Relaxed structures from a DFT study of an adlayer of CH3O on Si-terminated Mo3Si(110)

They can include metastable forms and reference structures, such as a clean host or a free molecule. Learned potentials proposed many of the starting structures, and made any amorphous part.

A slab (C16H48Mo48O16Si24), relaxed in rev-vdW-DF2 with the first 32 atoms held:
152
Lattice="11.9807 0 0 -3.9936 11.2955 0 0 0 25" pbc="T T F"
Si 5.99 0 6
Si 9.984 1.412 6
Si 1.997 2.824 6
Si 5.99 4.236 6
Si -1.997 5.648 6
Si 1.997 7.06 6
Si 5.99 8.472 6
Si -1.997 9.884 6
Mo 0.499 0.706 6.865
Mo 3.494 0.706 6.865
Mo -0.499 3.53 6.865
Mo 8.486 3.53 6.865
Mo 4.493 6.354 6.865
Mo 7.488 6.354 6.865
Mo 0.499 9.178 6.865
Mo 3.494 9.178 6.865
Mo 7.987 0.706 7.729
Mo 5.99 2.118 7.729
Mo 3.994 3.53 7.729
Mo 1.997 4.942 7.729
Mo 0 6.354 7.729
Mo -1.997 7.766 7.729
Mo 7.987 9.178 7.729
Mo 5.99 10.589 7.729
Mo 1.498 2.118 8.594
Mo 10.483 2.118 8.594
Mo 6.489 4.942 8.594
Mo 9.485 4.942 8.594
Mo 2.496 7.766 8.594
Mo 5.491 7.766 8.594
Mo -1.498 10.589 8.594
Mo 1.498 10.589 8.594
Si 4.018 1.433 9.397
Si 8.004 2.865 9.434
Si 3.98 5.629 9.392
Si -0.037 8.49 9.432
Si 4.023 9.914 9.421
Si -3.978 11.289 9.43
Si 0.006 4.279 9.463
Si 8.005 7.06 9.456
Mo 6.551 0.767 10.262
Mo 2.544 3.575 10.281
Mo 9.486 0.719 10.421
Mo 5.454 3.489 10.384
Mo -1.45 6.418 10.408
Mo 1.46 6.353 10.407
Mo 6.566 9.292 10.358
Mo -2.602 9.1 10.463
Mo 5.968 6.344 11.049
Mo 3.97 7.788 11.009
Mo 2.029 0.746 11.07
Mo 0.047 2.17 11.071
Mo 10.045 3.585 11.136
Mo 2.029 9.232 11.096
Mo 0.087 10.665 11.077
Mo 8.011 4.969 11.172
Mo 7.539 2.221 11.942
Mo 3.475 5.045 11.955
Mo -0.279 7.954 12.009
Mo 4.469 10.471 12.04
Mo 7.443 10.901 12.048
Mo 4.452 1.975 12.075
Mo 0.669 4.765 12.159
Mo 8.263 7.52 12.165
Si 5.824 8.367 12.597
Si -2.05 10.069 12.673
Si 6.09 0.079 12.796
Si 2.033 2.613 12.82
Si -1.791 5.603 12.836
O 7.064 4.106 13.313
Si 5.334 4.424 13.46
O 2.127 5.683 13.72
Si 1.354 7.279 13.747
O 9.73 0.028 13.798
Si 9.002 1.628 13.812
O -1.022 9.193 13.753
O 9.244 6.686 13.877
O 6.945 8.178 13.95
O -3.268 10.44 13.899
O 10.346 2.59 14.019
O 2.653 8.272 14.015
H -0.075 1.246 14.094
O 4.835 2.875 14.069
O -0.743 5.086 14.147
H 8.836 4.019 14.335
O 2.316 1.839 14.388
H 0.863 9.648 14.441
O 2.669 10.96 14.379
H 0.285 2.904 14.538
C 7.802 4.299 14.54
H 4.288 7.098 14.489
C -0.471 2.12 14.625
H -0.332 10.96 14.601
C -0.177 9.87 14.68
H 2.986 4.182 14.796
H 7.764 5.348 14.82
O 5.331 5.309 14.911
C 3.726 7.966 14.862
H 4.377 8.844 14.874
H 6.408 1.858 14.984
C 2.327 5.025 14.992
H 6.408 9.808 14.971
C -2.358 7.307 15.119
H -2.744 8.321 15.121
C 5.859 10.725 15.111
C 5.376 2.155 15.177
H -1.272 7.33 15.208
H 4.752 1.269 15.312
H 7.393 3.67 15.332
O 0.703 7.164 15.317
C 6.787 7.718 15.297
C -3.11 10.597 15.31
O 8.403 1.588 15.404
H 1.369 4.691 15.397
H 7.091 6.68 15.388
C -0.999 4.86 15.533
H 4.867 10.552 15.534
H 0.636 0.319 15.612
H 5.752 7.798 15.621
H -2.086 10.394 15.618
H -0.631 1.881 15.695
H 9.908 4.761 15.729
H 2.803 5.716 15.694
H -0.406 9.518 15.699
H 10.407 0.099 15.775
C 2.368 2.104 15.769
C 2.434 10.799 15.755
H -0.512 3.943 15.878
H 9.177 6.738 15.95
H 3.41 7.758 15.903
H 8.21 9.911 15.852
H 3.159 2.816 16.045
H 7.402 8.327 15.972
H 1.371 10.845 16.037
H 5.32 2.759 16.091
H -0.606 5.691 16.125
H 2.818 9.823 16.086
H 1.419 2.497 16.178
H 6.954 0.287 16.32
H 2.594 1.163 16.302
C 5.272 5.153 16.304
H 9.56 2.908 16.543
C 8.844 2.078 16.64
H 4.452 4.487 16.622
C 0.999 7.539 16.634
H 6.217 4.758 16.724
H 1.497 8.517 16.703
H 5.087 6.138 16.769
H 1.638 6.787 17.139
H 9.324 1.276 17.238
H 7.975 2.443 17.222
H 0.055 7.605 17.21

A slab (C16H48Mo48O16Si24), relaxed in rev-vdW-DF2 with the first 32 atoms held:
152
Lattice="11.9807 0 0 -3.9936 11.2955 0 0 0 25" pbc="T T F"
Si 5.99 0 6
Si 9.984 1.412 6
Si 1.997 2.824 6
Si 5.99 4.236 6
Si -1.997 5.648 6
Si 1.997 7.06 6
Si 5.99 8.472 6
Si -1.997 9.884 6
Mo 0.499 0.706 6.865
Mo 3.494 0.706 6.865
Mo -0.499 3.53 6.865
Mo 8.486 3.53 6.865
Mo 4.493 6.354 6.865
Mo 7.488 6.354 6.865
Mo 0.499 9.178 6.865
Mo 3.494 9.178 6.865
Mo 7.987 0.706 7.729
Mo 5.99 2.118 7.729
Mo 3.994 3.53 7.729
Mo 1.997 4.942 7.729
Mo 0 6.354 7.729
Mo -1.997 7.766 7.729
Mo 7.987 9.178 7.729
Mo 5.99 10.589 7.729
Mo 1.498 2.118 8.594
Mo 10.483 2.118 8.594
Mo 6.489 4.942 8.594
Mo 9.485 4.942 8.594
Mo 2.496 7.766 8.594
Mo 5.491 7.766 8.594
Mo -1.498 10.589 8.594
Mo 1.498 10.589 8.594
Si 11.967 0.01 9.436
Si 4.027 1.42 9.438
Si 7.978 2.853 9.433
Si 0.017 4.263 9.415
Si 3.991 5.668 9.425
Si 8.009 7.087 9.416
Si 0.001 8.509 9.402
Si 4.025 9.895 9.462
Mo 6.565 0.773 10.307
Mo 2.562 3.581 10.305
Mo -1.434 6.424 10.276
Mo 6.526 9.236 10.289
Mo 9.437 0.717 10.408
Mo 5.456 3.506 10.44
Mo 1.465 6.33 10.407
Mo -2.557 9.167 10.388
Mo 1.986 0.756 11.103
Mo 0.039 2.182 11.069
Mo 10.013 3.579 11.117
Mo 8.057 5.016 11.075
Mo 6.036 6.387 11.055
Mo 2.024 9.238 11.055
Mo 0.015 10.63 11.149
Mo 4.02 7.8 11.157
Mo -0.416 7.918 11.902
Mo 7.585 2.28 12.018
Mo 3.596 5.033 11.966
Mo 7.415 10.695 12.012
Mo 4.419 1.936 12.107
Mo 0.461 4.787 12.075
Mo 8.499 7.625 12.077
Mo 4.599 10.471 12.141
Si 6.13 0.073 12.701
Si 6.092 8.358 12.749
Si 1.979 2.787 12.796
Si -1.919 5.662 12.754
O -0.971 9.936 13.27
O 2.981 6.955 13.351
Si 1.246 7.183 13.542
Si -2.725 10.089 13.532
O 6.821 3.835 13.642
Si 5.125 4.17 13.732
O 9.86 0.053 13.796
Si 9.223 1.736 13.867
O 0.877 5.592 14.14
O -2.925 8.48 14.112
O 2.887 10.517 14.054
O 4.663 2.546 14.201
O 6.558 7.517 14.201
H 0.812 10.089 14.221
H 3.748 0.264 14.289
O 1.74 2.461 14.425
O 10.592 2.532 14.402
O 9.893 5.592 14.409
H 4.71 6.887 14.43
C -0.194 10.467 14.356
C 3.748 7.369 14.506
H 3.833 8.458 14.464
H 8.595 3.952 14.645
C 7.578 4.307 14.767
H 7.587 5.401 14.753
H -1.171 7.588 14.791
H 5.376 9.629 14.834
H 2.646 4.76 14.867
H 6.431 1.75 14.968
O 1.206 8.073 14.976
C 5.925 10.555 15.009
O -2.776 10.924 15.009
H 0.086 1.308 15.129
O 5.022 4.953 15.21
C 1.66 5.078 15.227
C -2.089 8.029 15.187
H 6.974 10.35 15.218
O 8.38 1.594 15.35
C 5.398 1.94 15.271
H -0.569 10.133 15.33
H -0.809 4.332 15.407
H 3.262 7.066 15.438
C 11.28 1.954 15.509
C 2.788 10.475 15.482
H 4.909 1.007 15.561
C 2.39 2.248 15.641
C -1.499 5.15 15.588
C 6.638 7.701 15.593
H 2.897 1.278 15.668
H 7.162 3.932 15.707
H 1.129 4.234 15.663
H 9.337 7.295 15.777
H -1.825 8.869 15.829
H 3.287 9.567 15.847
H 1.742 10.421 15.802
H 5.452 11.086 15.838
H 7.254 0.056 15.926
H 3.12 3.034 15.867
H 7.343 8.498 15.863
H 1.782 5.851 15.993
H 6.991 6.763 16.049
H 5.655 7.938 16.043
H 5.378 2.606 16.145
H -0.259 2.756 16.12
H -0.959 5.968 16.094
H 10.621 1.384 16.174
H 9.69 4.807 16.283
C 0.998 7.985 16.357
C -2.876 10.724 16.397
H 1.641 2.245 16.452
C 4.909 4.961 16.601
H 0.307 7.174 16.638
C 8.493 2.029 16.68
H 0.563 8.931 16.726
H -3.448 9.819 16.666
H 9.12 2.927 16.787
H 0.606 0.292 16.852
H 4.613 5.971 16.938
H 1.952 7.83 16.901
H -1.877 10.649 16.871
H 4.144 4.252 16.969
H 7.487 2.261 17.074
H 5.871 4.714 17.093
H 8.921 1.236 17.328

A slab (C16H48Mo48O16Si24), relaxed in rev-vdW-DF2 with the first 32 atoms held:
152
Lattice="11.9807 0 0 -3.9936 11.2955 0 0 0 25" pbc="T T F"
Si 5.99 0 6
Si 9.984 1.412 6
Si 1.997 2.824 6
Si 5.99 4.236 6
Si -1.997 5.648 6
Si 1.997 7.06 6
Si 5.99 8.472 6
Si -1.997 9.884 6
Mo 0.499 0.706 6.865
Mo 3.494 0.706 6.865
Mo -0.499 3.53 6.865
Mo 8.486 3.53 6.865
Mo 4.493 6.354 6.865
Mo 7.488 6.354 6.865
Mo 0.499 9.178 6.865
Mo 3.494 9.178 6.865
Mo 7.987 0.706 7.729
Mo 5.99 2.118 7.729
Mo 3.994 3.53 7.729
Mo 1.997 4.942 7.729
Mo 0 6.354 7.729
Mo -1.997 7.766 7.729
Mo 7.987 9.178 7.729
Mo 5.99 10.589 7.729
Mo 1.498 2.118 8.594
Mo 10.483 2.118 8.594
Mo 6.489 4.942 8.594
Mo 9.485 4.942 8.594
Mo 2.496 7.766 8.594
Mo 5.491 7.766 8.594
Mo -1.498 10.589 8.594
Mo 1.498 10.589 8.594
Si -0.008 0.028 9.43
Si 4.018 1.421 9.435
Si 7.996 2.867 9.434
Si 0.021 4.247 9.439
Si 3.992 5.673 9.414
Si 8.017 7.074 9.426
Si -0.005 8.508 9.412
Si 4.025 9.891 9.454
Mo 6.545 0.762 10.273
Mo 2.556 3.587 10.292
Mo -1.44 6.417 10.292
Mo 6.538 9.223 10.279
Mo 9.43 0.711 10.396
Mo 5.447 3.511 10.416
Mo 1.465 6.34 10.403
Mo -2.546 9.165 10.395
Mo 1.987 0.766 11.09
Mo 10.024 3.638 11.142
Mo 8.043 5.014 11.133
Mo 6.026 6.395 11.058
Mo 4.007 7.799 11.143
Mo 2.014 9.242 11.059
Mo 0.031 2.192 11.166
Mo 0.014 10.647 11.154
Mo 7.54 2.246 11.947
Mo -0.423 7.91 11.934
Mo 3.596 5.046 11.957
Mo 7.46 10.703 11.954
Mo 4.481 1.956 12.109
Mo 0.531 4.844 12.098
Mo 8.495 7.643 12.108
Mo 4.568 10.42 12.12
Si 6.131 0.052 12.697
Si 6.062 8.352 12.741
Si 2.086 2.859 12.76
Si -1.884 5.741 12.813
O -0.96 9.963 13.318
O 10.807 2.36 13.365
O 3.011 7.102 13.354
Si 9.282 1.613 13.518
O 6.961 4.061 13.494
Si -2.703 10.159 13.511
Si 1.276 7.259 13.572
Si 5.24 4.29 13.651
O 5.969 11.277 13.681
O -3.008 8.558 14.075
O 2.889 10.505 14.069
O 2.308 2.055 14.249
O 4.875 2.671 14.158
O 1.013 5.649 14.154
O 6.555 7.565 14.22
H 0.801 10.126 14.329
O -1.573 5.04 14.356
H 4.002 8.56 14.427
H 3.666 0.243 14.478
H 0.237 3.328 14.481
H 8.717 4.031 14.535
H 4.676 6.893 14.507
C 3.779 7.49 14.514
C -0.224 10.45 14.461
C -0.41 2.457 14.577
H 0.188 1.548 14.693
C 7.716 4.421 14.666
H 7.749 5.518 14.729
H -1.265 7.657 14.739
H 2.775 4.744 14.79
H 6.832 9.854 14.844
H 6.639 1.829 14.878
O 1.185 8.114 15.028
C 6.178 10.709 14.99
O -2.824 10.982 14.989
O 8.782 1.752 15.128
O 5.186 5.064 15.149
C -2.267 7.922 15.105
C 5.611 2.031 15.2
C 1.824 5.113 15.198
H 10.905 2.61 15.427
H 9.162 7.024 15.385
H 3.229 7.305 15.439
H -0.615 10.011 15.389
H 5.227 10.405 15.435
H 5.102 1.099 15.454
C 2.876 10.58 15.491
H 10.667 0.148 15.628
C 2.484 2.199 15.623
H 7.267 4.006 15.576
C 6.559 7.731 15.616
H 1.278 4.3 15.681
C -1.41 5.244 15.725
H 7.399 0.173 15.851
H 3.157 3.026 15.878
H 3.359 9.679 15.897
H 1.848 10.589 15.88
H 2.92 1.273 16.03
H 2.028 5.875 15.959
H -0.852 6.158 15.963
H 5.597 8.115 16.004
H 7.353 8.416 15.951
H -2.176 8.572 15.986
H 5.622 2.668 16.097
H 6.745 6.752 16.082
H 1.522 2.356 16.151
H -0.846 4.402 16.16
H 9.596 5.289 16.255
C 1.054 8.013 16.415
C -2.96 10.767 16.364
C 8.975 2.042 16.487
C 4.957 4.972 16.521
H 8.336 9.937 16.61
H 9.177 3.112 16.655
H 0.465 7.137 16.736
H 0.624 0.385 16.834
H 4.219 4.196 16.788
H 0.544 8.915 16.802
H 9.803 1.458 16.934
H 4.571 5.939 16.895
H 2.041 7.955 16.919
H -1.986 10.56 16.851
H 8.053 1.788 17.043
H 5.893 4.751 17.074

A slab (C16H48Mo48O16Si24), relaxed in rev-vdW-DF2 with the first 32 atoms held:
152
Lattice="11.9807 0 0 -3.9936 11.2955 0 0 0 25" pbc="T T F"
Si 5.99 0 6
Si 9.984 1.412 6
Si 1.997 2.824 6
Si 5.99 4.236 6
Si -1.997 5.648 6
Si 1.997 7.06 6
Si 5.99 8.472 6
Si -1.997 9.884 6
Mo 0.499 0.706 6.865
Mo 3.494 0.706 6.865
Mo -0.499 3.53 6.865
Mo 8.486 3.53 6.865
Mo 4.493 6.354 6.865
Mo 7.488 6.354 6.865
Mo 0.499 9.178 6.865
Mo 3.494 9.178 6.865
Mo 7.987 0.706 7.729
Mo 5.99 2.118 7.729
Mo 3.994 3.53 7.729
Mo 1.997 4.942 7.729
Mo 0 6.354 7.729
Mo -1.997 7.766 7.729
Mo 7.987 9.178 7.729
Mo 5.99 10.589 7.729
Mo 1.498 2.118 8.594
Mo 10.483 2.118 8.594
Mo 6.489 4.942 8.594
Mo 9.485 4.942 8.594
Mo 2.496 7.766 8.594
Mo 5.491 7.766 8.594
Mo -1.498 10.589 8.594
Mo 1.498 10.589 8.594
Si 4.012 1.42 9.447
Si 7.985 2.808 9.399
Si 0.01 4.26 9.444
Si 8.004 7.05 9.414
Si 7.983 11.283 9.395
Si 4 5.671 9.47
Si 0.004 8.443 9.486
Si 3.992 9.843 9.464
Mo 9.417 0.619 10.277
Mo -2.521 9.107 10.297
Mo 6.532 9.222 10.289
Mo 6.513 0.741 10.364
Mo 5.447 3.497 10.368
Mo 2.528 3.563 10.353
Mo 1.477 6.339 10.427
Mo -1.471 6.359 10.411
Mo -0.057 2.078 11.027
Mo 1.997 0.69 11.056
Mo 9.938 3.476 11.119
Mo 7.954 4.869 11.063
Mo 2.005 9.257 11.136
Mo 6.051 6.449 11.152
Mo 3.964 7.763 11.216
Mo -0.012 10.594 11.157
Mo 4.535 2.009 12.05
Mo 7.528 2.202 12.002
Mo 3.617 4.982 11.986
Mo 8.515 7.67 11.969
Mo 4.539 10.469 12.037
Mo 7.597 10.652 11.958
Mo 0.352 4.827 12.101
Mo -0.552 7.884 12.114
Si 10.01 1.317 12.711
Si 1.808 2.735 12.723
Si -2.042 9.989 12.803
Si 6.225 8.61 12.877
Si 6.325 4.854 13.097
O 3.144 6.86 13.254
Si 1.999 10.721 13.386
O 6.117 1.276 13.485
O 4.794 4.083 13.643
O -2.178 6.875 13.629
O 3.136 2.203 13.701
Si 1.502 6.277 13.675
Si -1.456 5.273 13.788
O 0.744 3.155 13.987
O 0.719 7.762 14.021
O 10.855 1.068 14.205
O 9.126 4.442 14.229
H 4.049 8.419 14.194
O 3.559 10.532 14.156
H 4.906 6.862 14.34
C 3.931 7.354 14.358
H 3.478 0.364 14.524
H 8.802 2.443 14.47
O -1.862 9.926 14.516
H 6.64 2.879 14.64
O 6.642 5.545 14.636
H 8.492 8.156 14.562
O 6.363 8.78 14.609
C 2.917 1.264 14.742
H 1.854 1.028 14.775
C 6.301 1.851 14.789
C 9.142 7.327 14.839
O 1.087 10.565 14.8
H 3.161 4.063 14.881
C 9.19 3.302 15.044
C 4.228 4.227 14.961
H 8.135 10.171 15.103
O 1.866 5.699 15.196
H 8.537 6.493 15.183
H 7.077 1.298 15.326
H 5.359 1.837 15.337
H 4.396 5.235 15.332
H 3.424 7.163 15.306
H 6.241 10.745 15.311
C 10.301 0.537 15.393
C 0.801 3.063 15.409
H 10.213 3.053 15.35
O -0.865 5.446 15.392
C 0.381 8.062 15.387
H -0.337 8.879 15.371
C -2.829 10.18 15.515
C 3.708 10.161 15.529
H 9.295 0.933 15.603
H -2.102 7.641 15.58
H 3.223 1.708 15.705
H 0.402 2.086 15.713
H 4.673 3.508 15.658
H 4.716 9.793 15.678
H 1.818 3.173 15.803
H 0.196 3.867 15.817
H 2.997 9.371 15.797
H 8.569 3.42 15.947
H -0.041 7.175 15.856
C 6.348 8.27 15.915
H 1.292 8.351 15.919
C 6.707 5.138 15.983
H -2.66 11.152 16.009
H 6.622 4.052 16.133
H 7.188 7.595 16.113
H 10.952 0.803 16.245
H 5.418 7.73 16.164
C 0.884 10.786 16.18
H 3.54 11.019 16.2
H -2.754 9.413 16.306
H 7.665 5.451 16.427
H -0.195 10.725 16.393
H 5.235 0.47 16.529
H 9.438 5.24 16.642
H 5.908 5.613 16.578
C 1.994 5.801 16.579
H 6.436 9.116 16.627
C -1.454 5.361 16.669
H 1.383 10.028 16.8
H 2.686 5.017 16.942
H 2.401 6.777 16.91
H 1.029 5.653 17.086
H -1.038 4.502 17.231
H -1.234 6.28 17.247

A slab (C17H51Mo48O17Si24), relaxed in rev-vdW-DF2 with the first 32 atoms held:
157
Lattice="11.9807 0 0 -3.9936 11.2955 0 0 0 25" pbc="T T F"
Si 5.99 0 6
Si 9.984 1.412 6
Si 1.997 2.824 6
Si 5.99 4.236 6
Si -1.997 5.648 6
Si 1.997 7.06 6
Si 5.99 8.472 6
Si -1.997 9.884 6
Mo 0.499 0.706 6.865
Mo 3.494 0.706 6.865
Mo -0.499 3.53 6.865
Mo 8.486 3.53 6.865
Mo 4.493 6.354 6.865
Mo 7.488 6.354 6.865
Mo 0.499 9.178 6.865
Mo 3.494 9.178 6.865
Mo 7.987 0.706 7.729
Mo 5.99 2.118 7.729
Mo 3.994 3.53 7.729
Mo 1.997 4.942 7.729
Mo 0 6.354 7.729
Mo -1.997 7.766 7.729
Mo 7.987 9.178 7.729
Mo 5.99 10.589 7.729
Mo 1.498 2.118 8.594
Mo 10.483 2.118 8.594
Mo 6.489 4.942 8.594
Mo 9.485 4.942 8.594
Mo 2.496 7.766 8.594
Mo 5.491 7.766 8.594
Mo -1.498 10.589 8.594
Mo 1.498 10.589 8.594
Si 7.996 2.833 9.436
Si -0.025 4.249 9.447
Si 8.011 7.051 9.429
Si 4.008 9.87 9.434
Si 7.979 11.291 9.405
Si 4.01 1.411 9.455
Si 4.008 5.667 9.453
Si -0.016 8.455 9.461
Mo 2.538 3.556 10.328
Mo -2.5 9.147 10.281
Mo 6.526 9.23 10.273
Mo 6.499 0.74 10.36
Mo 9.443 0.666 10.362
Mo 5.453 3.495 10.391
Mo 1.488 6.319 10.378
Mo -1.464 6.381 10.399
Mo -0.045 2.107 11.012
Mo 2.001 9.15 11.013
Mo 2.001 0.698 11.068
Mo 7.977 4.929 11.146
Mo 9.942 3.413 11.226
Mo 6.069 6.438 11.154
Mo 3.955 7.741 11.176
Mo 0.06 10.611 11.271
Mo 7.415 2.213 12.006
Mo 3.594 4.98 11.978
Mo 8.514 7.809 11.976
Mo 4.482 10.405 11.974
Mo 7.618 10.636 11.972
Mo 4.484 1.995 12.077
Mo 0.419 4.855 12.063
Mo -0.512 7.945 12.09
Si 1.85 2.729 12.688
Si 6.164 8.601 12.851
Si -2.016 10.019 12.861
Si 9.669 1.1 13.068
Si 6.164 4.805 13.064
O 9.144 4.63 13.235
O 3.175 6.847 13.235
Si 1.629 10.839 13.398
Si -1.39 5.535 13.502
O 6.041 1.334 13.563
Si 1.538 6.305 13.624
O -2.163 7.092 13.62
O 4.645 4.13 13.707
O 11.265 0.709 13.759
O 3.086 2.192 13.779
O 3.196 10.252 13.832
O 0.7 3.199 13.869
O 0.836 7.836 13.962
H 8.085 3.108 14.111
H 4.152 8.339 14.178
C 8.894 3.795 14.361
H 4.903 6.747 14.375
C 3.958 7.292 14.353
H 9.806 3.231 14.569
O 6.657 5.42 14.619
O 6.432 8.487 14.554
O -1.791 9.833 14.581
H 3.329 0.371 14.682
H 1.676 1.013 14.716
O 8.901 1.126 14.657
H 8.513 8.276 14.665
H 7.966 10.324 14.685
C 2.736 1.27 14.8
H 6.302 2.952 14.779
C 9.088 7.372 14.842
C 6.064 1.896 14.887
C 7.333 11.175 14.922
H 3.043 4.048 14.963
C 4.103 4.255 15.03
H 8.386 6.546 14.98
O 0.978 10.702 14.96
H 8.612 4.39 15.225
O -1.133 5.396 15.178
O 1.757 5.725 15.18
H 4.67 9.9 15.201
C 3.607 10.134 15.204
H 6.346 10.797 15.185
C 0.662 3.153 15.289
H 3.4 7.164 15.282
C 0.423 8.064 15.318
H -0.201 8.942 15.285
H 5.09 1.776 15.36
H 4.236 5.267 15.4
H 6.847 1.414 15.467
H 0.165 2.224 15.601
H 0.108 4.016 15.632
H 1.655 3.183 15.748
H 4.583 3.556 15.721
H -0.123 7.197 15.699
H -2.204 7.497 15.679
H 3.04 9.335 15.7
H 3.467 11.063 15.749
H 11.746 0.441 15.771
H 2.925 1.74 15.781
H 1.31 8.24 15.94
C 6.256 8.312 15.917
C -2.131 9.997 15.93
C 9.24 1.503 15.969
C 6.63 5.148 16.004
H 10.24 1.954 16.06
H 5.337 7.757 16.183
H -3.103 9.547 16.196
H -2.171 11.052 16.242
H 6.668 4.074 16.254
H 8.513 2.243 16.361
H 7.108 7.758 16.351
H 6.208 9.286 16.449
C 0.989 10.892 16.354
C -1.581 5.257 16.502
H 5.744 5.577 16.497
H 7.503 5.619 16.485
H 9.213 0.627 16.648
H 9.338 5.502 16.639
C 1.95 5.815 16.556
H -1.374 9.5 16.565
H 5.884 0.098 16.735
H 4.114 0.202 16.663
H -1.423 4.225 16.865
H 2.487 4.918 16.919
H 2.545 6.698 16.864
H 0.912 9.924 16.875
H 0.991 5.864 17.096
H -1.01 5.938 17.16

A slab (C17H51Mo48O17Si24), relaxed in rev-vdW-DF2 with the first 32 atoms held:
157
Lattice="11.9807 0 0 -3.9936 11.2955 0 0 0 25" pbc="T T F"
Si 5.99 0 6
Si 9.984 1.412 6
Si 1.997 2.824 6
Si 5.99 4.236 6
Si -1.997 5.648 6
Si 1.997 7.06 6
Si 5.99 8.472 6
Si -1.997 9.884 6
Mo 0.499 0.706 6.865
Mo 3.494 0.706 6.865
Mo -0.499 3.53 6.865
Mo 8.486 3.53 6.865
Mo 4.493 6.354 6.865
Mo 7.488 6.354 6.865
Mo 0.499 9.178 6.865
Mo 3.494 9.178 6.865
Mo 7.987 0.706 7.729
Mo 5.99 2.118 7.729
Mo 3.994 3.53 7.729
Mo 1.997 4.942 7.729
Mo 0 6.354 7.729
Mo -1.997 7.766 7.729
Mo 7.987 9.178 7.729
Mo 5.99 10.589 7.729
Mo 1.498 2.118 8.594
Mo 10.483 2.118 8.594
Mo 6.489 4.942 8.594
Mo 9.485 4.942 8.594
Mo 2.496 7.766 8.594
Mo 5.491 7.766 8.594
Mo -1.498 10.589 8.594
Mo 1.498 10.589 8.594
Si 0.02 0 9.428
Si 3.989 1.388 9.438
Si 7.974 2.805 9.416
Si 0.009 4.261 9.426
Si 3.975 5.667 9.446
Si -0.009 8.439 9.432
Si 7.997 7.058 9.461
Si 3.978 9.884 9.471
Mo 9.464 0.666 10.308
Mo 5.44 3.477 10.267
Mo 2.496 3.569 10.276
Mo 6.538 9.202 10.344
Mo -1.511 6.323 10.397
Mo 1.455 6.303 10.388
Mo -2.519 9.109 10.367
Mo 6.596 0.791 10.457
Mo -0.016 10.572 11.034
Mo 0 2.133 11.124
Mo 9.963 3.519 11.055
Mo 7.952 4.882 11.062
Mo 5.958 6.305 11.139
Mo 4.025 7.78 11.144
Mo 2.011 9.201 11.111
Mo 1.985 0.677 11.178
Mo 4.326 2.155 11.956
Mo 3.433 4.938 11.999
Mo 7.485 10.696 11.994
Mo 0.415 4.779 12.055
Mo 8.524 7.574 12.101
Mo -0.418 7.838 12.067
Mo 4.68 10.576 12.058
Mo 7.684 2.388 12.197
Si 5.948 0.019 12.713
Si 5.803 4.258 12.804
Si 10.084 1.585 12.873
Si 2.003 2.838 12.86
Si 6.291 7.937 13.048
O -2.506 10.896 13.119
O 2.887 8.168 13.154
Si -1.54 9.409 13.54
O 6.169 9.721 13.513
O 4.695 0.784 13.633
Si 1.425 7.35 13.559
O 2.25 5.8 13.72
O 9.104 6.243 13.819
H 8.872 4.197 14.009
O -0.527 5.033 14.044
Si -1.235 6.593 14.019
O 3.056 10.879 13.96
H 4.349 7.122 14.127
H 0.476 1.057 14.173
O 7.215 2.42 14.159
C 3.818 8.07 14.227
O -3.028 8.785 14.186
H 4.47 8.924 14.166
H 7.43 5.219 14.328
C 1.214 0.281 14.359
O 5.495 4.722 14.441
O 10.538 1.795 14.542
C 8.504 5.13 14.462
O 1.769 2.882 14.582
O 6.449 7.413 14.647
H 2.157 0.688 14.704
H 4.146 2.412 14.707
H 3.309 4.465 14.842
C 6.016 10.266 14.834
H 5.286 11.074 14.764
C 4.603 1.436 14.891
O -0.681 9.982 14.864
C 2.707 5.35 15.011
H -0.104 3.34 15.051
H -3.151 10.852 15.092
O 1.293 7.77 15.18
H 3.305 8.118 15.183
H 6.973 10.66 15.163
H 8.327 1.156 15.343
H 5.589 1.584 15.317
C -0.513 4.312 15.273
H 1.803 9.848 15.262
C 2.666 10.52 15.294
C 7.861 2.147 15.355
H 8.738 5.149 15.537
H 3.336 6.108 15.478
H 5.662 9.506 15.531
H 3.975 0.847 15.562
H 8.636 2.891 15.594
C 8.645 8.55 15.554
H 10.451 4.222 15.668
H 1.857 5.13 15.655
O -1.152 6.936 15.678
H 8.422 7.496 15.703
C 5.673 4.29 15.766
H 3.506 10.024 15.795
H 6.421 0.113 15.886
C 10.674 1.544 15.91
C 2.037 2.676 15.938
H 5.472 3.23 15.914
H 7.773 9.135 15.858
H 0.101 4.846 16.009
H 4.997 6.86 16.032
C 6.024 7.243 15.965
H -0.302 1.153 16.148
H 6.695 4.484 16.132
H 2.026 1.61 16.223
H 7.143 2.154 16.204
H -2.499 8.829 16.185
H 9.936 0.83 16.315
H 3.012 3.084 16.257
C -0.694 10.039 16.265
H 4.976 4.846 16.417
H 10.543 2.469 16.496
H 6.681 6.516 16.467
C 1.535 7.575 16.545
H 1.263 3.169 16.552
H 6.075 8.171 16.566
H 0.242 10.505 16.618
H -0.742 9.036 16.705
H -1.533 10.647 16.66
H 2.613 7.463 16.781
H 1.017 6.685 16.93
H 9.324 6.203 16.964
C -1.615 6.567 16.951
H 1.175 8.448 17.11
H -0.985 5.782 17.404
H -1.577 7.443 17.625
